Relaxed structures: Im-3m Na(100) on Fm-3m Ir(100)

2 cells of Na(100) on 5 of Ir(100), with [011] along [01-3]; the film is strained by +2.4% and +2.4% in the plane and −2.7% along its normal. The learned potential PET-MAD placed the film on the substrate, for up to three pairs of terminations. DFT then relaxed up to 6 Å on each side of the interface, with the rest of the substrate held and the rest of the film rigid, and the same atoms of each slab alone.

The interface (Ir35Na12), relaxed in r2SCAN+rVV10:
47
Lattice="2.71 5.4201 0 -5.4201 2.71 0 0 0 35.84" pbc="T T F"
Ir -2.705 2.704 6.624
Ir 0.005 2.704 6.624
Ir -2.705 5.414 6.624
Ir 0.005 5.414 6.624
Ir -2.705 8.124 6.624
Ir -1.352 1.351 8.448
Ir -4.062 4.062 8.448
Ir -1.352 4.062 8.448
Ir 1.358 4.062 8.448
Ir -1.352 6.772 8.448
Ir -2.709 2.709 10.376
Ir 0.001 2.709 10.376
Ir -2.709 5.419 10.376
Ir 0.001 5.419 10.376
Ir -2.709 8.129 10.376
Ir -1.355 1.355 12.308
Ir -4.065 4.065 12.308
Ir -1.355 4.065 12.308
Ir 1.355 4.065 12.308
Ir -1.355 6.775 12.308
Ir -0.001 0 14.223
Ir -2.71 2.71 14.221
Ir 0.001 2.71 14.223
Ir -2.71 5.421 14.223
Ir 0 5.419 14.223
Ir -1.361 1.361 16.166
Ir -4.059 4.059 16.166
Ir -1.362 4.059 16.166
Ir 1.355 4.065 16.169
Ir -1.349 6.781 16.165
Ir -0.003 0.008 17.986
Ir -2.711 2.71 18.037
Ir 0.002 2.702 17.986
Ir -2.702 5.423 17.986
Ir -0.009 5.417 17.986
Na -1.44 0.971 20.368
Na -0.986 3.979 20.362
Na -3.985 4.452 20.366
Na -1.735 6.861 20.366
Na 1.329 4.071 23.286
Na -2.733 2.72 23.364
Na -0.026 1.363 25.411
Na -1.381 5.428 25.411
Na -2.748 2.704 27.436
Na 1.317 4.059 27.436
Na -0.038 1.353 29.468
Na -1.393 5.418 29.468

The strained slab of Im-3m Na(100) alone (Na12), relaxed in r2SCAN+rVV10:
12
Lattice="2.71 5.4201 0 -5.4201 2.71 0 0 0 24" pbc="T T F"
Na -2.745 2.719 6.929
Na 1.32 4.071 6.929
Na -0.036 1.362 8.991
Na -1.388 5.434 8.989
Na -2.744 2.723 10.986
Na 1.319 4.072 10.986
Na -0.031 1.369 13.014
Na -1.387 5.434 13.014
Na -2.754 2.71 15.039
Na 1.312 4.065 15.039
Na -0.043 1.359 17.071
Na -1.398 5.424 17.071
